Relaxed structures from a DFT study of Mg on Ga's site at the As core of the 90° Shockley partial in GaAs (F-43m)

They can include metastable forms and reference structures, such as a clean host or a free molecule. Learned potentials proposed many of the starting structures, and made any amorphous part.

The defect in the dipole's cell (As288Ga287Mg, charge -2, net moment 1 μB), relaxed in r2SCAN:
576
Lattice="19.6274 -19.6999 0.0151 21.968 19.6999 -0.0305 0 0 16.0337" pbc="T T T"
Ga 17.983 -12.722 0.006
As 10.976 -10.253 0.015
As 17.964 -10.259 0.006
As 24.88 -10.232 0.002
Ga 20.284 -9.439 0.006
As 20.326 -6.981 0.009
As 27.213 -6.982 0.008
Ga 22.644 -6.152 0.007
Ga 29.517 -6.184 0.025
Ga 8.596 -6.113 0.012
Ga 15.704 -6.144 0
As 8.504 -3.656 0.013
As 15.834 -3.688 -0.003
As 22.768 -3.697 0.01
As 29.585 -3.737 0.033
Ga 3.81 -2.863 0.007
Ga 18.196 -2.875 0.004
Ga 25.088 -2.857 -0.002
As 18.535 -0.432 0.005
As 25.417 -0.413 -0.007
Ga 1.106 0.413 0.011
Ga 20.858 0.413 -0.008
As 28.141 2.843 -0.003
As 21.143 2.863 0.002
As 14.357 2.995 -0.008
Ga 30.539 3.643 0.039
Ga 16.642 3.74 0.002
Ga 23.477 3.698 0.001
As 30.576 6.13 0.034
As 16.713 6.173 0.004
As 23.585 6.157 0
Ga 19.007 6.981 -0.002
Ga 25.915 6.977 0.004
Ga 32.922 6.951 -0.013
As 12.133 9.411 -0.015
As 19.028 9.426 -0.003
As 25.947 9.44 -0.004
Ga 14.432 10.2 0.016
Ga 21.323 10.259 -0.01
Ga 28.272 10.268 0.002
As 14.409 12.632 0.047
As 21.284 12.713 -0.019
As 28.246 12.732 -0.013
Ga 16.694 13.45 -0.016
Ga 23.584 13.543 -0.02
As 3.449 -0.413 0.072
Ga 7.907 0.399 0.055
Ga 31.896 -3.003 0.223
Ga 13.887 0.613 0.272
As 32.448 -0.645 0.833
Ga 11.643 0.607 1.304
As 34.754 -0.651 1.749
Ga 12.179 -6.05 1.94
As 12.242 -3.568 1.851
As 10.966 2.929 1.895
Ga 8.7 7.012 1.946
As 16.965 -16.824 1.992
Ga 19.268 -15.991 2.005
As 19.162 -13.538 2.006
As 26.042 -13.505 1.988
Ga 14.453 -12.759 2.006
Ga 21.467 -12.717 2.007
As 14.46 -10.271 2.004
As 21.438 -10.262 2.007
As 28.306 -10.258 1.991
Ga 30.617 -9.509 2.003
Ga 9.815 -9.387 2.023
Ga 16.795 -9.441 2.012
Ga 23.74 -9.431 2.009
As 30.614 -7.087 2.011
As 16.84 -6.972 2.019
As 23.773 -6.981 2.01
As 9.829 -6.893 2.012
Ga 19.178 -6.159 2.015
Ga 26.08 -6.165 2.006
As 5.026 -3.665 2.019
As 19.306 -3.7 2.024
As 26.171 -3.712 2.006
Ga 35.126 -3.066 2.003
Ga 21.645 -2.864 2.012
Ga 28.478 -2.912 2.018
Ga 14.687 -2.813 1.981
As 28.738 -0.455 1.961
As 21.936 -0.414 2.016
Ga 17.501 0.4 2.036
Ga 24.277 0.428 1.981
Ga 39.285 0.423 1.954
As 4.231 2.873 1.995
As 17.717 2.856 2.006
As 24.622 2.874 2.009
Ga 34.117 3.541 1.983
Ga 20.021 3.688 2.009
Ga 26.998 3.675 2.008
Ga 6.486 3.754 1.959
Ga 13.21 3.815 1.97
As 20.131 6.143 2.003
As 27.079 6.148 2.011
As 34.086 6.057 1.981
As 13.269 6.233 2.001
Ga 15.577 6.972 2.007
Ga 22.439 6.981 2.003
Ga 29.424 6.964 2.037
As 15.586 9.404 2.015
As 22.475 9.44 1.997
As 29.456 9.45 2.012
Ga 17.876 10.225 2.004
Ga 24.788 10.273 1.998
As 17.842 12.668 1.998
As 24.763 12.734 1.989
Ga 20.121 13.516 1.988
Ga 27.079 13.575 1.994
As 20.016 15.967 1.971
Ga 22.29 16.813 1.972
As 21.971 19.27 1.977
Ga 32.91 -6.332 2.106
Ga 7.347 -2.789 2.059
As 15.209 -0.404 2.063
Ga 4.647 0.425 2.061
As 31.667 2.757 2.096
As 32.881 -3.918 2.22
As 7.031 -0.336 2.2
Ga 31.001 0.358 2.467
As 11.755 -0.362 3.635
Ga 35.728 0.393 3.837
Ga 11.194 -2.75 3.913
As 38.107 -0.438 3.9
Ga 27.646 0.394 3.94
Ga 9.853 3.801 3.924
As 9.843 6.232 3.943
As 20.429 -16.826 4.01
Ga 22.721 -15.996 4.017
As 15.668 -13.551 4.005
As 22.613 -13.546 4.012
Ga 17.989 -12.725 4.009
Ga 24.904 -12.721 4.008
As 10.978 -10.265 4.019
As 17.968 -10.265 4.011
As 24.864 -10.276 4.01
Ga 27.161 -9.476 4.001
Ga 13.301 -9.393 4
Ga 20.287 -9.445 4.012
As 20.329 -6.988 4.014
As 27.161 -7.045 4.01
As 13.323 -6.902 3.981
Ga 29.473 -6.331 4.011
Ga 22.644 -6.155 4.013
Ga 15.681 -6.115 4.021
Ga 8.675 -5.997 4.023
As 29.456 -3.919 4.005
As 36.26 -3.795 4.021
As 22.764 -3.701 4.014
As 15.778 -3.648 4.034
As 8.701 -3.489 4.028
Ga 3.787 -2.874 4.012
Ga 18.162 -2.857 4.026
Ga 25.08 -2.874 4.008
As 3.446 -0.42 4.014
As 25.336 -0.421 4.004
Ga 1.127 0.42 3.99
Ga 20.849 0.415 4.047
As 28.14 2.829 4.034
As 35.407 2.839 3.967
As 14.282 2.864 3.96
As 21.148 2.865 4.015
As 7.568 2.998 3.989
Ga 16.582 3.668 4.004
Ga 23.48 3.703 4.01
Ga 37.738 3.687 3.962
As 16.685 6.12 4.008
As 23.592 6.166 4.008
Ga 18.984 6.947 4.007
Ga 32.934 6.937 3.994
Ga 12.136 7.012 4.005
Ga 25.922 6.994 4.007
As 12.131 9.436 4.01
As 19.017 9.398 4.003
As 25.968 9.465 4.001
Ga 14.448 10.168 4.033
Ga 21.312 10.243 4.002
Ga 28.297 10.316 4.005
As 21.278 12.698 3.992
As 28.305 12.798 3.995
Ga 16.702 13.46 4.011
Ga 23.576 13.532 3.991
As 23.463 15.986 3.979
Ga 18.865 16.809 3.968
As 18.507 -0.414 4.09
Ga 14.055 0.391 4.051
Ga 30.568 3.607 4.1
As 30.587 6.101 4.058
As 14.44 12.589 4.066
Ga 31.677 -3.063 4.201
Ga 8.069 0.61 4.287
As 31.129 -0.662 4.756
Ga 10.307 0.599 5.327
As 28.851 -0.62 5.811
As 34.822 -0.487 5.876
Ga 39.252 0.412 5.921
As 10.936 2.922 5.907
As 16.949 -16.831 6.005
Ga 19.259 -16.003 6.014
As 19.153 -13.545 6.018
As 26.039 -13.503 6.026
Ga 14.501 -12.71 6.011
Ga 21.461 -12.726 6.019
As 21.429 -10.27 6.019
As 28.309 -10.26 6.005
As 14.482 -10.239 6.001
Ga 30.613 -9.485 6.031
Ga 9.817 -9.394 6.023
Ga 16.813 -9.429 6.014
Ga 23.732 -9.443 6.013
As 30.607 -7.058 6.039
As 16.856 -6.968 6.011
As 23.759 -6.995 6.019
As 9.829 -6.9 6.024
Ga 19.191 -6.157 6.018
Ga 26.066 -6.2 6.018
Ga 12.176 -6.054 6.006
As 26.131 -3.756 6.023
As 5 -3.692 6.01
As 19.322 -3.702 6.017
As 12.23 -3.566 6.006
Ga 28.434 -3.027 5.998
Ga 35.089 -2.954 5.99
Ga 21.66 -2.868 6.022
Ga 7.307 -2.807 6.011
As 21.981 -0.421 6.034
Ga 24.299 0.435 6.024
As 4.226 2.878 6.011
As 17.693 2.855 6.019
As 24.617 2.882 6.019
Ga 13.228 3.709 5.973
Ga 20.012 3.677 6.016
Ga 26.978 3.696 6.011
Ga 34.233 3.675 6.015
Ga 6.491 3.757 6.018
As 20.123 6.136 6.014
As 34.15 6.144 5.998
As 13.254 6.157 5.995
As 27.074 6.162 6.015
Ga 15.56 6.933 6.014
Ga 8.705 7.003 5.965
Ga 22.434 6.971 6.011
Ga 29.418 6.98 6.032
As 15.587 9.367 6.027
As 22.47 9.43 6.006
As 29.453 9.459 6.012
Ga 17.876 10.204 6.008
Ga 24.783 10.259 6.004
As 17.853 12.648 6.002
As 24.753 12.718 5.995
Ga 20.125 13.521 5.994
Ga 27.065 13.556 5.991
As 20.021 15.978 5.977
Ga 22.296 16.824 5.982
As 21.981 19.283 5.962
Ga 32.911 -6.314 6.067
As 32.883 -3.885 6.121
Ga 14.643 -2.785 6.062
As 6.749 -0.398 6.093
Ga 4.468 0.415 6.053
Ga 17.323 0.411 6.089
As 31.907 2.817 6.112
As 14.928 -0.336 6.206
Ga 32.589 0.428 6.349
As 10.198 -0.386 7.636
Ga 10.816 -2.774 7.912
Ga 35.917 0.364 7.879
Ga 9.868 3.771 7.927
As 20.42 -16.827 8.024
Ga 22.711 -15.997 8.025
As 15.671 -13.541 8.021
As 22.617 -13.54 8.024
Ga 17.991 -12.717 8.025
Ga 24.9 -12.678 8.018
As 10.98 -10.254 8.031
As 17.967 -10.255 8.024
As 24.878 -10.235 8.02
Ga 13.313 -9.419 8.011
Ga 20.288 -9.437 8.025
Ga 27.183 -9.432 8.009
As 20.329 -6.978 8.028
As 27.207 -6.988 8.024
As 13.357 -6.944 7.989
Ga 22.648 -6.152 8.028
Ga 29.515 -6.2 8.042
Ga 8.596 -6.112 8.029
Ga 15.707 -6.143 8.02
As 36.244 -3.806 7.976
As 8.504 -3.656 8.031
As 15.838 -3.687 8.017
As 22.774 -3.694 8.031
As 29.567 -3.748 8.037
Ga 3.811 -2.861 8.027
Ga 18.201 -2.873 8.029
Ga 25.099 -2.864 8.032
As 18.545 -0.43 8.032
As 25.497 -0.42 7.964
As 38.226 -0.444 7.955
Ga 1.103 0.414 8.036
Ga 20.874 0.412 8.03
Ga 27.884 0.415 7.959
As 35.433 2.81 8.006
As 7.623 2.88 7.999
As 21.144 2.863 8.024
As 28.183 2.859 7.989
As 14.356 2.995 8.011
Ga 16.64 3.74 8.024
Ga 23.477 3.699 8.025
Ga 37.74 3.696 7.997
As 30.595 6.117 8.023
As 9.837 6.204 7.965
As 16.712 6.173 8.026
As 23.583 6.157 8.019
Ga 12.135 6.981 7.996
Ga 19.006 6.98 8.018
Ga 25.914 6.974 8.022
Ga 32.937 6.951 8.008
As 12.131 9.41 8.01
As 19.028 9.424 8.018
As 25.947 9.438 8.012
Ga 14.441 10.17 8.024
Ga 21.323 10.26 8.01
Ga 28.27 10.273 8.015
As 14.426 12.595 8.044
As 21.286 12.714 8.003
As 28.245 12.736 8.002
Ga 16.697 13.453 7.993
Ga 23.585 13.544 8
As 23.478 15.999 7.99
Ga 18.859 16.792 7.98
As 3.447 -0.412 8.093
Ga 7.907 0.4 8.073
Ga 30.592 3.629 8.07
Ga 31.889 -3.051 8.172
Ga 13.885 0.614 8.292
As 32.459 -0.657 8.553
Ga 11.641 0.608 9.322
As 34.694 -0.626 9.748
As 12.243 -3.567 9.868
As 10.965 2.929 9.913
As 16.962 -16.825 10.026
Ga 19.266 -15.992 10.03
As 19.162 -13.537 10.027
As 26.041 -13.504 10.007
Ga 14.459 -12.754 10.028
Ga 21.468 -12.716 10.027
As 14.465 -10.267 10.023
As 21.441 -10.26 10.026
As 28.303 -10.255 10.011
Ga 30.61 -9.496 10.026
Ga 9.818 -9.386 10.038
Ga 16.799 -9.437 10.031
Ga 23.744 -9.426 10.028
As 30.604 -7.071 10.041
As 16.846 -6.968 10.038
As 23.782 -6.975 10.03
As 9.83 -6.893 10.028
Ga 19.185 -6.154 10.035
Ga 26.089 -6.155 10.028
Ga 12.181 -6.049 9.957
As 5.026 -3.665 10.039
As 19.322 -3.695 10.044
As 26.198 -3.702 10.034
Ga 35.119 -3.041 9.99
Ga 21.666 -2.859 10.039
Ga 14.688 -2.812 9.999
As 22.006 -0.413 10.03
As 28.798 -0.448 10.021
Ga 24.382 0.416 10.012
Ga 39.26 0.42 9.986
As 4.231 2.874 10.014
As 17.717 2.859 10.027
As 24.643 2.87 10.017
Ga 34.127 3.546 10.013
Ga 20.022 3.69 10.029
Ga 27.017 3.661 10.032
Ga 6.485 3.756 9.977
Ga 13.208 3.817 9.989
As 20.131 6.145 10.023
As 27.089 6.139 10.016
As 34.095 6.061 10.004
As 13.268 6.235 10.021
Ga 8.699 7.015 9.965
Ga 15.575 6.976 10.03
Ga 22.439 6.981 10.023
Ga 29.431 6.967 10.034
As 15.582 9.409 10.041
As 22.475 9.44 10.016
As 29.458 9.451 10.014
Ga 17.873 10.23 10.019
Ga 24.789 10.272 10.015
As 17.836 12.674 10.012
As 24.763 12.733 10.008
Ga 20.116 13.519 10.005
Ga 27.079 13.574 10.012
As 20.008 15.971 9.99
Ga 22.283 16.815 9.99
As 21.954 19.271 9.996
Ga 32.916 -6.367 10.081
As 32.907 -3.969 10.146
Ga 28.513 -2.904 10.053
Ga 7.346 -2.789 10.078
As 15.21 -0.402 10.08
Ga 4.646 0.425 10.08
Ga 17.502 0.402 10.056
As 31.683 2.787 10.107
As 7.03 -0.335 10.218
Ga 31.093 0.374 10.234
As 11.754 -0.362 11.651
Ga 11.193 -2.75 11.929
As 38.065 -0.441 11.922
Ga 9.854 3.804 11.942
As 20.43 -16.825 12.031
Ga 22.722 -15.993 12.036
As 15.659 -13.56 12.028
As 22.616 -13.54 12.031
Ga 17.981 -12.729 12.029
Ga 24.908 -12.712 12.026
As 10.981 -10.258 12.035
As 17.969 -10.266 12.03
As 24.873 -10.263 12.029
Ga 27.169 -9.451 12.021
Ga 13.302 -9.388 12.018
Ga 20.289 -9.442 12.03
As 20.339 -6.984 12.033
As 27.18 -7.015 12.033
As 13.326 -6.898 11.997
Ga 29.481 -6.248 12.043
Ga 15.683 -6.112 12.038
Ga 22.657 -6.146 12.035
Ga 8.675 -5.998 12.039
As 36.238 -3.787 12.025
As 22.795 -3.692 12.036
As 15.782 -3.646 12.049
As 8.701 -3.49 12.044
Ga 3.783 -2.875 12.03
Ga 18.167 -2.855 12.041
Ga 25.122 -2.856 12.05
As 3.44 -0.42 12.03
As 25.457 -0.413 12.042
Ga 1.119 0.419 12.007
Ga 35.652 0.353 11.966
As 35.371 2.817 12.014
As 14.283 2.865 11.976
As 21.157 2.864 12.027
As 7.57 3 12.006
Ga 16.58 3.674 12.022
Ga 23.493 3.696 12.025
Ga 37.703 3.672 11.992
As 16.683 6.127 12.029
As 30.582 6.134 12.049
As 9.844 6.235 11.96
As 23.599 6.16 12.02
Ga 32.932 6.945 12.015
Ga 12.135 7.019 12.022
Ga 18.983 6.952 12.024
Ga 25.931 6.987 12.019
As 12.129 9.444 12.028
As 19.014 9.404 12.019
As 25.971 9.459 12.014
Ga 21.31 10.246 12.019
Ga 28.301 10.308 12.018
As 21.273 12.701 12.01
As 28.307 12.792 12.009
Ga 16.687 13.473 12.018
Ga 23.572 13.532 12.007
As 23.456 15.986 11.997
Ga 18.844 16.811 11.984
As 29.51 -3.827 12.062
Ga 31.788 -3.055 12.107
As 18.524 -0.413 12.099
Ga 14.053 0.392 12.067
Ga 20.875 0.412 12.05
Ga 27.825 0.377 12.126
As 28.155 2.841 12.055
Ga 30.549 3.655 12.121
Ga 14.44 10.194 12.054
As 14.42 12.617 12.088
As 31.834 -0.671 12.228
Ga 8.07 0.611 12.304
Ga 10.308 0.601 13.343
Ga 39.235 0.401 13.939
As 10.937 2.924 13.923
As 16.938 -16.838 14.024
Ga 19.249 -16.004 14.031
As 19.153 -13.545 14.035
As 26.042 -13.5 14.043
Ga 14.481 -12.717 14.029
Ga 21.462 -12.721 14.036
As 21.437 -10.263 14.036
As 28.311 -10.253 14.022
As 14.478 -10.243 14.018
Ga 30.611 -9.466 14.045
Ga 9.816 -9.392 14.04
Ga 16.809 -9.431 14.03
Ga 23.741 -9.427 14.031
As 16.856 -6.97 14.027
As 23.782 -6.975 14.039
As 9.829 -6.899 14.041
Ga 19.191 -6.157 14.033
Ga 26.091 -6.152 14.04
Ga 12.176 -6.053 14.022
As 5 -3.696 14.025
As 19.324 -3.703 14.03
As 12.23 -3.565 14.021
Ga 21.664 -2.868 14.033
Ga 35.109 -2.936 14.022
Ga 7.306 -2.809 14.026
As 29.094 -0.471 14.035
As 34.694 -0.539 13.975
As 21.991 -0.422 14.04
Ga 24.318 0.424 14.027
As 4.229 2.879 14.027
As 17.696 2.855 14.031
As 24.623 2.876 14.035
Ga 13.229 3.711 13.989
Ga 20.016 3.677 14.026
Ga 26.985 3.699 14.038
Ga 34.128 3.651 14.036
Ga 6.493 3.76 14.034
As 20.126 6.137 14.027
As 34.133 6.133 14.018
As 13.255 6.159 14.009
As 27.076 6.165 14.032
Ga 15.556 6.949 14.033
Ga 8.707 7.009 13.981
Ga 22.439 6.969 14.023
As 15.578 9.387 14.05
As 22.472 9.429 14.02
As 29.454 9.459 14.03
Ga 17.871 10.213 14.023
Ga 24.786 10.256 14.018
As 17.84 12.656 14.014
As 24.753 12.716 14.009
Ga 20.114 13.524 14.01
Ga 27.067 13.55 14.007
As 20.005 15.98 13.994
Ga 22.283 16.824 13.998
As 21.971 19.282 13.977
As 30.607 -7.04 14.055
Ga 32.898 -6.254 14.102
As 26.213 -3.706 14.052
Ga 14.643 -2.785 14.075
Ga 28.511 -2.833 14.056
As 6.75 -0.399 14.108
Ga 4.469 0.415 14.066
Ga 17.326 0.411 14.094
As 31.78 2.872 14.105
Ga 29.421 6.979 14.051
As 32.875 -3.832 14.152
As 14.93 -0.335 14.217
Mg 32.178 0.365 14.483
As 10.198 -0.387 15.653
Ga 10.816 -2.774 15.928
Ga 35.904 0.345 15.856
Ga 27.787 0.383 15.908
Ga 9.869 3.772 15.943
As 20.422 -16.828 16.035
Ga 22.712 -15.997 16.039
As 15.662 -13.548 16.034
As 22.619 -13.539 16.039
Ga 24.901 -12.675 16.034
Ga 13.308 -9.42 16.026
Ga 27.185 -9.427 16.025
As 13.355 -6.945 16.005
As 36.24 -3.821 16.01
As 38.223 -0.446 15.983
As 35.398 2.793 16.007
As 7.625 2.881 16.014
Ga 37.706 3.686 16.005
As 9.838 6.206 15.979
Ga 12.137 6.981 16.009
As 23.476 15.997 16.002
Ga 18.849 16.792 16.005
